Relaxed point defects in SnHf3O8 (P1)

Each is one defect in a periodic cell, named by the atoms that it adds and removes. Nearby atoms may have rearranged, and its site needn't be the most stable one. Unless it was free, the lattice is the bulk crystal's, which may come from another functional.

One interstitial Sn atom (Hf21O56Sn8, charge +3, atomic moments summing to 0.9 μB), loosely relaxed in r2SCAN:
85
Lattice="5.9583 -5.1456 -5.2393 10.1954 4.9527 0.1255 3.6232 -0.1003 10.7598" pbc="T T T"
O 7.929 -3.566 -4.414
Hf 9.851 -2.258 -4.076
Sn 12.111 -0.016 -3.492
Sn 6.71 -5.076 -3.439
O 8.56 -1.113 -3.157
O 13.66 -1.236 -3.065
O 5.214 -3.912 -2.819
O 5.836 -1.468 -2.483
O 10.893 -1.541 -2.318
O 7.669 -4.273 -1.798
O 12.776 0.763 -1.708
Hf 9.352 -0.297 -1.358
Hf 14.44 -0.381 -1.255
Hf 6.549 -2.818 -0.988
Hf 11.562 2.182 -0.982
Hf 11.699 -2.83 -0.83
O 3.056 -1.689 -0.688
O 8.097 -1.629 -0.497
O 4.761 1.507 -0.431
O 9.968 -3.775 -0.263
O 13.232 -1.662 -0.336
O 9.889 1.302 -0.204
O 15.059 1.215 -0.102
O 5.326 -1.17 0.308
O 10.494 -1.267 0.355
O 15.639 -1.33 0.444
O 10.438 3.826 0.357
Sn 3.334 0.101 0.554
O 7.273 -3.641 0.829
O 7.164 1.457 0.8
O 12.334 1.344 0.873
Hf 8.98 -2.534 1.249
Hf 8.881 2.531 1.247
Hf 14.069 2.244 1.334
Sn 11.282 -0.087 1.848
Sn 6.225 -0.04 1.781
Sn 16.495 -0.193 1.915
O 2.581 -1.103 2.016
O 7.804 -1.174 2.177
O 4.38 1.02 2.162
O 12.891 -1.25 2.29
O 9.746 -4.007 2.545
O 9.675 1.057 2.53
O 14.866 0.928 2.622
O 4.948 -1.447 2.946
O 10.122 -1.488 3.019
O 10.002 3.571 3.042
O 15.269 -1.594 3.101
O 6.822 0.863 3.52
O 12.08 0.82 3.554
O 17.211 0.698 3.663
Hf 3.442 -0.274 3.932
Hf 13.733 -0.379 4.029
Hf 8.588 -0.29 3.964
Hf 18.878 -0.464 4.115
Hf 5.793 -2.844 4.306
Hf 10.89 -2.838 4.351
Hf 10.837 2.174 4.383
O 7.373 -1.662 4.794
O 12.405 3.382 4.883
O 12.48 -1.681 4.971
O 9.124 1.321 5.102
O 9.267 -3.81 5.162
O 14.284 1.249 5.17
O 9.761 -1.258 5.637
O 4.592 -1.187 5.615
O 14.923 -1.251 5.765
O 11.605 1.371 6.181
O 6.431 1.467 6.191
O 16.715 1.329 6.279
Hf 8.237 -2.541 6.52
Hf 13.325 2.46 6.638
Hf 8.18 2.586 6.599
Sn 10.604 -0.087 7.103
Sn 5.368 -0.003 7.093
O 7.032 -1.144 7.39
O 12.116 3.792 7.584
O 8.986 1.037 7.766
O 14.084 0.974 7.951
O 14.468 3.51 8.428
O 6.148 0.826 8.882
O 11.301 0.756 8.908
Hf 7.973 -0.309 8.953
Hf 10.159 2.192 9.693
O 11.69 3.366 10.261

One interstitial Sn atom (Hf21O56Sn8, charge +1, atomic moments summing to 0.8 μB), loosely relaxed in r2SCAN:
85
Lattice="5.9583 -5.1456 -5.2393 10.1954 4.9527 0.1255 3.6232 -0.1003 10.7598" pbc="T T T"
O 7.997 -3.24 -4.438
Hf 9.804 -2.418 -4.091
Sn 12.063 -0.059 -3.506
Sn 6.503 -4.891 -3.169
O 8.617 -1.03 -3.221
O 13.725 -1.153 -3.132
O 5.016 -3.722 -2.573
O 5.858 -1.39 -2.396
O 10.892 -1.525 -2.313
O 7.651 0.855 -1.795
O 12.654 0.605 -1.65
O 7.637 -4.223 -1.621
Hf 9.323 -0.354 -1.379
Hf 14.339 -0.409 -1.159
Hf 11.444 2.074 -1.055
Hf 11.591 -2.9 -0.881
Hf 6.461 -2.766 -0.861
O 3.038 -1.809 -0.788
O 8.096 -1.653 -0.486
O 13.196 -1.787 -0.371
O 4.779 1.409 -0.317
O 9.915 -3.807 -0.165
O 9.844 1.184 -0.169
O 15.062 1.104 0.046
O 10.461 3.638 0.051
O 5.313 -1.225 0.283
Sn 2.232 -0.183 0.315
O 10.495 -1.304 0.367
O 15.602 -1.374 0.504
O 7.143 1.498 0.846
O 12.304 1.384 0.861
O 7.218 -3.558 0.96
Hf 8.872 2.535 1.208
Hf 8.972 -2.509 1.297
Hf 14.076 2.331 1.384
Sn 11.269 -0.05 1.829
Sn 6.114 0.002 1.78
Sn 16.431 -0.162 1.941
O 7.787 -1.082 2.134
O 2.713 -1.246 2.152
O 12.919 -1.174 2.221
O 4.457 1.109 2.416
O 9.675 1.105 2.544
O 9.731 -3.992 2.597
O 14.842 0.99 2.696
O 5.062 -1.438 2.974
O 10.098 -1.448 3.023
O 15.247 -1.576 3.119
O 9.909 3.576 3.142
O 6.844 0.858 3.549
O 12.044 0.815 3.585
O 17.158 0.67 3.743
Hf 3.438 -0.274 3.888
Hf 8.547 -0.259 3.949
Hf 13.73 -0.348 4.033
Hf 18.869 -0.467 4.101
Hf 5.771 -2.832 4.349
Hf 10.846 -2.746 4.438
Hf 10.816 2.178 4.418
O 7.371 -1.657 4.815
O 12.518 -1.67 4.848
O 12.391 3.38 4.908
O 9.113 1.293 5.149
O 9.217 -3.816 5.217
O 14.269 1.239 5.231
O 4.6 -1.184 5.588
O 9.74 -1.238 5.673
O 14.907 -1.296 5.753
O 11.559 1.402 6.235
O 6.378 1.472 6.235
O 16.659 1.396 6.379
Hf 8.184 -2.469 6.582
Hf 8.138 2.547 6.622
Hf 13.302 2.494 6.636
Sn 5.362 -0.009 7.113
Sn 10.57 -0.073 7.172
O 7.085 -1.038 7.462
O 12.097 3.852 7.567
O 8.929 1.056 7.885
O 14.052 0.993 7.975
O 14.468 3.484 8.317
O 6.033 0.756 9.029
Hf 7.974 -0.311 9.223
Hf 10.095 2.2 9.715
O 11.66 3.353 10.237

O in place of one Hf atom (Hf20O57Sn7, charge -2), loosely relaxed in r2SCAN:
84
Lattice="5.9583 -5.1456 -5.2393 10.1954 4.9527 0.1255 3.6232 -0.1003 10.7598" pbc="T T T"
O 7.757 -3.249 -4.339
O 8.877 -2.556 -3.71
Sn 11.995 -0.142 -3.563
O 13.694 -1.204 -3.154
O 8.362 -1.314 -3.112
O 5.334 -3.931 -2.854
O 5.715 -1.42 -2.381
O 10.973 -1.353 -2.162
O 12.809 0.805 -1.804
O 7.689 -4.253 -1.742
Hf 9.38 -0.314 -1.371
Hf 4.234 -0.234 -1.437
Hf 14.456 -0.37 -1.326
Hf 11.614 -2.909 -0.977
Hf 6.505 -2.798 -0.986
Hf 11.643 2.195 -0.989
O 3.013 -1.588 -0.583
O 13.26 -1.725 -0.461
O 8.116 -1.637 -0.485
O 5.013 1.14 -0.226
O 9.958 1.295 -0.249
O 9.931 -3.764 -0.116
O 15.013 1.216 -0.142
O 5.392 -1.306 0.32
O 10.474 3.858 0.339
O 15.649 -1.327 0.39
O 10.466 -1.25 0.401
O 7.246 -3.621 0.849
O 7.313 1.462 0.766
O 12.337 1.406 0.859
Hf 8.952 2.575 1.212
Hf 8.944 -2.488 1.279
Hf 14.066 2.491 1.345
Sn 0.993 0.088 1.741
Sn 6.109 0.113 1.668
Sn 11.315 -0.049 1.833
Sn 16.446 -0.168 1.9
O 2.682 -0.974 2.016
O 7.703 -1.112 2.141
O 12.941 -1.199 2.176
O 9.716 1.087 2.513
O 9.772 -3.995 2.575
O 14.856 0.962 2.591
O 4.694 1.051 2.733
O 15.281 -1.633 3.002
O 4.928 -1.519 2.963
O 10.067 -1.475 3.004
O 10.066 3.597 2.994
O 12.111 0.873 3.52
O 7.036 0.966 3.469
O 17.212 0.694 3.671
Hf 8.537 -0.282 3.928
Hf 3.494 -0.199 3.885
Hf 13.76 -0.425 4.044
Hf 18.896 -0.448 4.113
Hf 5.76 -2.862 4.301
Hf 10.921 -2.793 4.365
Hf 10.866 2.193 4.359
O 12.341 -1.533 4.743
O 7.343 -1.669 4.805
O 12.431 3.361 4.862
O 9.186 1.283 5.131
O 9.275 -3.811 5.187
O 14.252 1.254 5.168
O 15.09 -1.25 5.525
O 4.615 -1.183 5.628
O 9.662 -1.243 5.685
O 6.436 1.444 6.141
O 11.575 1.372 6.197
O 16.681 1.301 6.296
Hf 8.166 2.569 6.53
Hf 8.184 -2.55 6.587
Hf 13.307 2.476 6.618
Sn 5.406 0.007 7.121
Sn 10.466 -0.048 7.123
O 7.008 -1.164 7.49
O 12.133 3.869 7.526
O 8.868 1.049 7.851
O 14.029 0.958 7.877
O 14.462 3.502 8.424
O 11.309 0.712 8.854
O 6.155 0.846 8.949
Hf 10.061 2.193 9.748
O 11.777 3.287 10.165

O in place of one Hf atom (Hf20O57Sn7, charge -4), loosely relaxed in r2SCAN:
84
Lattice="5.9583 -5.1456 -5.2393 10.1954 4.9527 0.1255 3.6232 -0.1003 10.7598" pbc="T T T"
O 8.034 -3.686 -4.605
Hf 9.731 -2.465 -4.06
Sn 12.027 -0.093 -3.472
O 8.4 -1.347 -3.251
O 13.721 -1.139 -3.096
O 5.379 -3.957 -2.922
O 11.08 -1.668 -2.53
O 5.689 -1.443 -2.357
O 7.742 -4.254 -1.819
O 12.902 0.811 -1.78
Hf 14.51 -0.363 -1.292
Hf 6.626 -2.775 -1
Hf 11.562 -2.838 -0.955
Hf 11.58 2.11 -1.024
O 2.972 -1.574 -0.612
O 13.244 -1.723 -0.483
O 8.098 -1.72 -0.41
O 9.67 1.69 -0.415
O 10.382 0.399 -0.313
O 4.765 1.397 -0.344
O 9.949 -3.915 -0.205
O 15.06 1.252 -0.159
O 5.348 -1.156 0.287
O 15.61 -1.355 0.426
O 10.391 3.911 0.367
O 10.73 -1.734 0.612
O 7.251 -3.737 0.816
O 12.357 1.435 0.875
O 7.154 1.544 0.877
Hf 8.942 -2.508 1.196
Hf 14.056 2.494 1.265
Hf 8.897 2.634 1.295
Sn 11.256 -0.101 1.692
Sn 1.054 0.087 1.673
Sn 6.151 0.021 1.759
Sn 16.415 -0.197 1.908
O 2.621 -1.145 2.082
O 7.74 -1.175 2.198
O 12.919 -1.234 2.186
O 4.453 1.046 2.408
O 9.666 1.067 2.428
O 9.746 -4.011 2.557
O 14.808 0.966 2.555
O 4.991 -1.474 2.955
O 10.069 3.576 3.02
O 15.246 -1.615 3.083
O 10.091 -1.441 3.109
O 6.861 0.846 3.514
O 12.018 0.752 3.499
O 17.168 0.707 3.637
Hf 3.457 -0.302 3.862
Hf 13.698 -0.404 3.981
Hf 8.546 -0.327 3.979
Hf 18.869 -0.445 4.133
Hf 5.762 -2.873 4.335
Hf 10.858 2.143 4.339
Hf 10.89 -2.895 4.376
O 7.31 -1.652 4.856
O 12.473 -1.727 4.862
O 12.378 3.368 4.884
O 9.14 1.328 5.013
O 9.184 -3.749 5.112
O 14.212 1.255 5.089
O 4.583 -1.269 5.635
O 9.675 -1.252 5.74
O 14.811 -1.255 5.708
O 6.494 1.315 6.068
O 11.574 1.31 6.162
O 16.709 1.248 6.251
Hf 8.115 2.48 6.525
Hf 8.199 -2.545 6.616
Hf 13.263 2.44 6.651
Sn 5.372 -0.019 7.079
Sn 10.581 -0.125 7.269
O 6.939 -1.251 7.521
O 12.074 3.8 7.592
O 8.764 0.927 7.691
O 14.27 1.169 7.812
O 14.439 3.581 8.484
O 6.159 0.873 8.796
O 11.101 0.937 8.856
Hf 7.819 -0.314 9.272
Hf 10.104 2.241 9.79
O 11.625 3.477 10.309

O in place of one Hf atom (Hf20O57Sn7, charge -6), loosely relaxed in r2SCAN:
84
Lattice="5.9583 -5.1456 -5.2393 10.1954 4.9527 0.1255 3.6232 -0.1003 10.7598" pbc="T T T"
O 7.951 -3.768 -4.633
Hf 9.616 -2.576 -4.109
Sn 11.885 -0.209 -3.472
O 8.295 -1.47 -3.204
O 13.697 -1.074 -3.212
O 5.508 -3.939 -2.905
O 11.01 -1.98 -2.692
O 5.611 -1.419 -2.288
O 13.427 1.601 -2.199
O 7.782 -4.259 -1.802
O 12.101 -0.145 -1.37
Hf 14.27 -0.14 -1.419
Hf 11.69 1.988 -1.104
Hf 6.629 -2.774 -1.043
Hf 11.671 -2.494 -0.851
O 2.889 -1.513 -0.52
O 13.523 -1.82 -0.436
O 8.061 -1.671 -0.384
O 4.726 1.391 -0.363
O 10.04 -3.776 -0.242
O 15.156 1.216 -0.123
O 10.186 1.357 0.161
O 5.332 -1.161 0.317
O 10.293 3.944 0.381
O 10.612 -1.433 0.586
O 12.625 1.235 0.733
O 7.309 -3.716 0.82
O 7.137 1.505 0.831
Hf 8.911 -2.424 1.219
Hf 8.911 2.569 1.24
Hf 14.082 2.523 1.295
Sn 1.048 0 1.717
Sn 11.21 0.112 1.699
Sn 6.082 0.072 1.804
Sn 16.443 -0.168 1.897
O 12.861 -1.17 2.202
O 7.662 -1.14 2.234
O 4.221 0.822 2.195
O 12.712 3.637 2.292
O 9.682 -4 2.565
O 14.842 0.988 2.584
O 9.551 1.092 2.644
O 4.953 -1.473 2.991
O 15.197 -1.575 3.128
O 9.972 -1.453 3.141
O 9.97 3.617 3.052
O 11.975 0.859 3.474
O 17.168 0.67 3.634
O 6.737 0.914 3.571
Hf 3.473 -0.245 3.905
Hf 13.61 -0.393 3.995
Hf 8.459 -0.32 4.058
Hf 10.737 -2.884 4.425
Hf 15.92 2.03 4.419
Hf 10.741 2.217 4.402
O 7.22 -1.689 4.886
O 12.353 -1.709 4.871
O 12.359 3.39 4.909
O 9.05 -3.765 5.138
O 14.147 1.279 5.068
O 9.137 1.233 5.188
O 14.699 -1.273 5.677
O 4.531 -1.203 5.662
O 9.597 -1.319 5.798
O 9.783 3.679 5.795
O 16.553 1.146 6.17
O 11.593 1.255 6.16
O 6.447 1.503 6.152
Hf 13.234 2.445 6.637
Hf 8.156 2.549 6.63
Hf 7.967 -2.67 6.754
Sn 5.333 0.082 7.058
Sn 10.543 -0.172 7.263
O 6.962 -1.031 7.446
O 12.076 3.788 7.603
O 8.843 1.019 7.846
O 14.219 1.14 7.829
O 14.451 3.536 8.513
O 6.076 0.917 8.823
O 11.202 0.886 8.835
Hf 7.728 -0.312 9.297
Hf 12.91 4.65 9.395
Hf 10.067 2.144 9.691
O 11.654 3.312 10.22

O in place of one Hf atom (Hf20O57Sn7, charge -1, atomic moments summing to 0.9 μB), loosely relaxed in r2SCAN:
84
Lattice="5.9583 -5.1456 -5.2393 10.1954 4.9527 0.1255 3.6232 -0.1003 10.7598" pbc="T T T"
O 7.76 -3.25 -4.354
O 8.888 -2.493 -3.862
Sn 11.994 -0.131 -3.556
O 8.41 -1.392 -3.192
O 13.686 -1.2 -3.147
O 5.351 -3.928 -2.849
O 5.742 -1.407 -2.391
O 10.959 -1.349 -2.169
O 7.709 -4.233 -1.767
O 12.804 0.816 -1.8
Hf 4.234 -0.233 -1.432
Hf 14.442 -0.37 -1.315
Hf 9.411 -0.276 -1.344
Hf 11.603 -2.901 -0.974
Hf 6.499 -2.805 -0.988
Hf 11.658 2.215 -0.973
O 3.022 -1.583 -0.571
O 8.133 -1.644 -0.546
O 13.247 -1.714 -0.446
O 5.006 1.144 -0.211
O 9.969 1.307 -0.231
O 9.932 -3.769 -0.117
O 15.012 1.212 -0.134
O 5.403 -1.307 0.313
O 10.47 3.858 0.348
O 15.641 -1.333 0.398
O 10.461 -1.234 0.404
O 7.247 -3.614 0.841
O 7.315 1.46 0.755
O 12.347 1.406 0.877
Hf 8.941 2.581 1.22
Hf 8.946 -2.488 1.262
Hf 14.076 2.493 1.35
Sn 6.1 0.122 1.657
Sn 0.982 0.044 1.77
Sn 11.316 -0.043 1.841
Sn 16.451 -0.165 1.896
O 2.685 -0.984 2.024
O 7.709 -1.096 2.117
O 12.91 -1.225 2.221
O 9.718 1.097 2.526
O 9.781 -3.98 2.581
O 14.852 0.96 2.603
O 4.665 1.078 2.719
O 15.283 -1.623 3.004
O 4.938 -1.508 2.96
O 10.061 -1.47 3.005
O 10.053 3.592 3.01
O 7.013 0.966 3.465
O 12.091 0.827 3.562
O 17.216 0.697 3.668
Hf 8.526 -0.273 3.92
Hf 3.494 -0.207 3.891
Hf 13.784 -0.418 4.047
Hf 18.893 -0.455 4.108
Hf 5.771 -2.855 4.302
Hf 10.886 -2.81 4.325
Hf 10.855 2.181 4.371
O 7.358 -1.67 4.802
O 12.388 -1.593 4.794
O 12.427 3.35 4.858
O 9.291 -3.815 5.186
O 9.178 1.268 5.156
O 14.266 1.251 5.174
O 15.075 -1.258 5.534
O 4.619 -1.185 5.627
O 9.688 -1.257 5.683
O 6.429 1.444 6.139
O 11.578 1.356 6.205
O 16.69 1.299 6.295
Hf 8.144 2.579 6.537
Hf 8.187 -2.55 6.588
Hf 13.311 2.481 6.616
Sn 5.413 0.005 7.121
Sn 10.407 -0.013 7.116
O 7.02 -1.165 7.493
O 12.138 3.872 7.52
O 14.012 0.954 7.881
O 8.844 1.072 7.88
O 14.465 3.503 8.425
O 11.302 0.67 8.841
O 6.149 0.84 8.958
Hf 10.055 2.196 9.748
O 11.773 3.284 10.163

O in place of one Hf atom (Hf20O57Sn7, charge -3, atomic moments summing to 0.9 μB), loosely relaxed in r2SCAN:
84
Lattice="5.9583 -5.1456 -5.2393 10.1954 4.9527 0.1255 3.6232 -0.1003 10.7598" pbc="T T T"
O 7.89 -3.715 -4.586
Sn 11.996 -0.126 -3.557
O 13.694 -1.184 -3.157
O 8.497 -1.1 -3.234
O 5.387 -3.919 -2.901
O 8.229 -2.392 -2.791
O 5.732 -1.365 -2.364
O 10.988 -1.323 -2.147
O 12.83 0.837 -1.822
O 7.643 -4.416 -1.678
Hf 9.394 -0.254 -1.358
Hf 4.228 -0.216 -1.43
Hf 14.476 -0.353 -1.347
Hf 6.582 -2.802 -1.069
Hf 11.62 -2.914 -1.012
Hf 11.656 2.218 -0.986
O 3.002 -1.561 -0.563
O 13.267 -1.707 -0.476
O 8.108 -1.563 -0.489
O 9.92 -3.741 -0.163
O 5.039 1.153 -0.246
O 15.053 1.233 -0.195
O 9.966 1.324 -0.249
O 5.397 -1.299 0.314
O 10.462 3.84 0.312
O 15.648 -1.327 0.377
O 10.467 -1.239 0.4
O 7.262 -3.596 0.828
O 12.357 1.364 0.84
O 7.321 1.48 0.774
Hf 8.957 2.592 1.215
Hf 8.972 -2.493 1.286
Hf 14.094 2.474 1.328
Sn 1.054 0.034 1.707
Sn 6.124 0.108 1.651
Sn 11.318 -0.073 1.85
Sn 16.447 -0.15 1.862
O 2.674 -1.117 2.087
O 7.723 -1.116 2.136
O 12.931 -1.233 2.199
O 9.761 -4.035 2.519
O 9.728 1.082 2.5
O 14.832 0.942 2.556
O 4.687 1.038 2.705
O 15.282 -1.626 2.995
O 4.967 -1.53 2.955
O 10.083 -1.506 3.03
O 10.054 3.58 2.977
O 7.052 0.966 3.443
O 12.107 0.848 3.532
O 17.18 0.696 3.632
Hf 8.558 -0.308 3.921
Hf 3.505 -0.232 3.879
Hf 13.759 -0.434 4.054
Hf 18.889 -0.429 4.091
Hf 5.772 -2.859 4.304
Hf 10.873 2.186 4.347
Hf 10.996 -2.871 4.504
O 7.315 -1.623 4.815
O 12.376 -1.544 4.814
O 12.439 3.33 4.884
O 9.121 -3.743 5.075
O 9.197 1.27 5.121
O 14.253 1.26 5.156
O 15.092 -1.228 5.535
O 4.606 -1.173 5.614
O 9.691 -1.271 5.725
O 6.438 1.439 6.083
O 11.574 1.369 6.196
O 16.667 1.307 6.285
Hf 8.155 2.575 6.511
Hf 8.197 -2.566 6.573
Hf 13.303 2.483 6.62
Sn 5.427 0.006 7.097
Sn 10.436 -0.002 7.153
O 7.005 -1.195 7.498
O 12.114 3.862 7.521
O 8.828 1.06 7.825
O 14.029 0.969 7.88
O 14.462 3.501 8.409
O 6.2 0.873 8.837
O 11.312 0.817 8.87
Hf 10.071 2.233 9.757
O 11.764 3.331 10.187

O in place of one Hf atom (Hf20O57Sn7, charge -5, atomic moments summing to 0.9 μB), loosely relaxed in r2SCAN:
84
Lattice="5.9583 -5.1456 -5.2393 10.1954 4.9527 0.1255 3.6232 -0.1003 10.7598" pbc="T T T"
O 7.987 -3.747 -4.615
Hf 9.649 -2.539 -4.08
Sn 11.908 -0.175 -3.502
O 8.319 -1.434 -3.219
O 13.718 -1.053 -3.195
O 5.489 -3.96 -2.903
O 11.025 -1.831 -2.602
O 5.613 -1.434 -2.305
O 13.441 1.646 -2.091
O 7.774 -4.262 -1.801
Hf 14.368 -0.221 -1.361
O 12.275 0.126 -1.432
Hf 6.634 -2.778 -1.029
Hf 11.629 2.123 -1.017
Hf 11.595 -2.754 -0.887
O 13.353 -1.826 -0.485
O 2.894 -1.458 -0.493
O 8.071 -1.684 -0.395
O 4.732 1.388 -0.337
O 9.983 -3.858 -0.176
O 15.137 1.233 -0.104
O 10.144 1.328 0.129
O 5.338 -1.158 0.308
O 10.353 3.897 0.343
O 15.617 -1.373 0.45
O 10.638 -1.471 0.512
O 7.291 -3.71 0.827
O 12.55 1.316 0.802
O 7.13 1.523 0.856
Hf 8.928 -2.439 1.207
Hf 8.91 2.563 1.236
Hf 14.084 2.518 1.302
Sn 1.054 0.014 1.694
Sn 11.196 0.063 1.685
Sn 6.109 0.039 1.782
Sn 16.408 -0.169 1.876
O 7.69 -1.161 2.227
O 12.852 -1.183 2.179
O 4.329 0.926 2.321
O 12.752 3.701 2.287
O 9.682 -3.994 2.58
O 14.818 0.982 2.593
O 9.561 1.073 2.629
O 4.957 -1.48 2.979
O 9.994 3.589 3.02
O 15.199 -1.587 3.086
O 10.02 -1.458 3.115
O 11.968 0.823 3.484
O 17.139 0.667 3.64
O 6.764 0.83 3.574
Hf 3.441 -0.294 3.902
Hf 8.492 -0.351 4.046
Hf 13.616 -0.403 3.975
Hf 18.838 -0.469 4.142
Hf 10.778 -2.895 4.42
Hf 15.908 2.037 4.434
Hf 10.742 2.175 4.374
O 7.24 -1.706 4.881
O 12.385 -1.722 4.869
O 12.329 3.366 4.902
O 14.145 1.25 5.087
O 9.083 -3.777 5.151
O 9.102 1.259 5.151
O 14.732 -1.289 5.674
O 4.527 -1.248 5.654
O 9.602 -1.307 5.786
O 16.585 1.171 6.203
O 11.545 1.271 6.166
O 6.434 1.426 6.151
Hf 13.21 2.425 6.642
Hf 8.109 2.534 6.585
Hf 8.02 -2.646 6.724
Sn 5.308 0.034 7.081
Sn 10.536 -0.167 7.278
O 6.945 -1.083 7.467
O 12.049 3.797 7.582
O 8.816 1.015 7.822
O 14.235 1.166 7.833
O 14.425 3.571 8.5
O 6.087 0.904 8.819
O 11.175 0.887 8.855
Hf 7.748 -0.297 9.296
Hf 10.058 2.166 9.701
O 11.656 3.324 10.229

O in place of one Hf atom (Hf20O57Sn7, charge +1, atomic moments summing to 0.9 μB), loosely relaxed in r2SCAN:
84
Lattice="5.9583 -5.1456 -5.2393 10.1954 4.9527 0.1255 3.6232 -0.1003 10.7598" pbc="T T T"
O 7.972 -3.587 -4.459
Hf 9.753 -2.516 -4.091
Sn 12.066 -0.055 -3.514
O 8.554 -1.123 -3.211
O 13.686 -1.199 -3.109
O 5.286 -3.965 -2.931
O 5.648 -1.405 -2.595
O 10.9 -1.478 -2.326
O 7.624 0.793 -1.809
O 12.795 0.82 -1.74
O 7.792 -3.986 -1.63
Hf 9.375 -0.241 -1.486
Hf 4.226 -0.291 -1.42
Hf 14.499 -0.296 -1.254
Hf 11.693 -2.892 -0.982
Hf 11.558 2.227 -0.972
O 7.272 -3.116 -0.734
O 2.951 -1.582 -0.558
O 8.203 -1.913 -0.52
O 13.257 -1.71 -0.452
O 9.858 1.32 -0.261
O 4.742 1.394 -0.314
O 10.049 -3.801 -0.15
O 14.966 1.037 0.185
O 10.431 -1.204 0.333
O 5.232 -1.091 0.319
O 10.387 3.818 0.286
O 7.45 -3.714 0.675
O 7.169 1.483 0.781
O 12.233 1.507 0.919
Hf 8.879 2.57 1.199
Hf 14.044 2.534 1.296
Hf 9.152 -2.491 1.351
Sn 0.942 0.073 1.614
Sn 6.163 0.003 1.734
Sn 16.248 -0.105 1.821
Sn 11.298 -0.013 1.832
O 7.799 -1.174 2.09
O 12.908 -1.184 2.2
O 2.622 -0.901 2.153
O 9.66 1.097 2.511
O 4.565 1.169 2.487
O 9.799 -4.022 2.567
O 14.769 1.045 2.744
O 10.155 -1.509 2.999
O 5 -1.424 2.958
O 10.09 3.656 3.017
O 15.219 -1.568 3.085
O 17.214 0.84 3.45
O 6.922 0.831 3.491
O 12.004 0.772 3.631
Hf 3.565 -0.274 3.931
Hf 8.594 -0.324 3.937
Hf 18.784 -0.441 4.033
Hf 13.687 -0.375 4.06
Hf 5.743 -2.861 4.317
Hf 10.916 -2.931 4.413
Hf 10.803 2.214 4.384
O 7.339 -1.649 4.806
O 12.484 -1.753 4.905
O 12.439 3.38 4.86
O 9.203 -3.829 5.122
O 9.131 1.254 5.12
O 14.25 1.218 5.253
O 9.745 -1.29 5.618
O 4.617 -1.216 5.613
O 9.688 3.703 5.649
O 14.865 -1.345 5.769
O 6.439 1.441 6.145
O 16.708 1.253 6.217
O 11.546 1.399 6.24
Hf 8.212 -2.527 6.547
Hf 8.131 2.535 6.562
Hf 13.245 2.512 6.638
Sn 10.538 -0.112 7.129
Sn 5.423 -0.03 7.105
O 6.948 -1.258 7.531
O 12.01 3.935 7.459
O 8.925 1.028 7.872
O 14.038 0.965 7.96
O 14.349 3.496 8.383
O 6.165 0.792 8.886
Hf 10.043 2.165 9.689
O 11.622 3.373 10.171

O in place of one Sn atom (Hf21O57Sn6, charge -2), loosely relaxed in r2SCAN:
84
Lattice="5.9583 -5.1456 -5.2393 10.1954 4.9527 0.1255 3.6232 -0.1003 10.7598" pbc="T T T"
O 8.132 -3.657 -4.443
Hf 9.827 -2.474 -4.045
Sn 12.032 -0.01 -3.468
O 8.56 -1.132 -3.213
O 13.639 -1.172 -3.141
O 5.143 -3.771 -2.645
O 5.825 -1.355 -2.394
O 10.885 -1.469 -2.289
O 7.748 -4.173 -1.701
O 12.695 0.714 -1.642
Hf 4.237 -0.248 -1.47
Hf 14.523 -0.363 -1.368
Hf 9.333 -0.337 -1.366
Hf 6.493 -2.872 -1.06
Hf 11.687 -2.893 -0.922
Hf 11.512 2.233 -0.933
O 3.061 -1.689 -0.681
O 8.124 -1.67 -0.513
O 13.277 -1.741 -0.431
O 4.777 1.36 -0.27
O 10.001 -3.799 -0.163
O 9.919 1.159 -0.138
O 15.06 1.157 0.011
O 10.313 3.638 0.098
O 5.393 -1.191 0.248
O 10.524 -1.326 0.378
O 15.662 -1.37 0.459
O 7.193 1.475 0.816
O 7.256 -3.62 0.878
O 12.287 1.516 0.991
O 1.834 0.064 1.061
Hf 14.083 2.484 1.248
Hf 8.969 2.634 1.24
Hf 8.973 -2.551 1.26
O 2.898 -0.621 1.763
Sn 11.269 -0.056 1.814
Sn 6.167 0.002 1.756
Sn 16.404 -0.126 1.933
O 7.777 -1.168 2.156
O 12.903 -1.208 2.222
O 9.668 1.02 2.539
O 4.633 1.217 2.499
O 9.768 -4.042 2.564
O 14.787 1.004 2.651
O 4.899 -1.436 2.888
O 10.124 -1.547 3.043
O 9.902 3.463 3.038
O 15.232 -1.569 3.124
O 6.924 0.818 3.54
O 12 0.729 3.624
O 17.155 0.699 3.705
Hf 3.353 -0.127 3.84
Hf 8.592 -0.353 3.971
Hf 13.688 -0.398 4.049
Hf 5.743 -2.818 4.32
Hf 10.775 2.19 4.345
Hf 10.872 -2.946 4.399
O 7.347 -1.676 4.807
O 12.444 3.321 4.754
O 12.485 -1.792 4.929
O 9.214 -3.83 5.155
O 9.142 1.233 5.163
O 14.265 1.202 5.209
O 4.605 -1.209 5.586
O 9.768 -1.329 5.701
O 14.856 -1.318 5.798
O 6.444 1.447 6.169
O 11.561 1.393 6.223
O 16.659 1.356 6.328
Hf 8.264 -2.612 6.645
Hf 13.285 2.491 6.607
Hf 8.164 2.563 6.571
Sn 5.423 -0.046 7.084
Sn 10.544 -0.083 7.166
O 7.094 -1.135 7.463
O 12.091 3.853 7.531
O 14.01 1.012 7.948
O 8.937 1.077 7.884
O 14.475 3.49 8.337
O 6.147 0.79 8.891
O 11.303 0.763 8.937
Hf 12.92 4.634 9.371
Hf 10.086 2.153 9.727
O 11.575 3.381 10.22
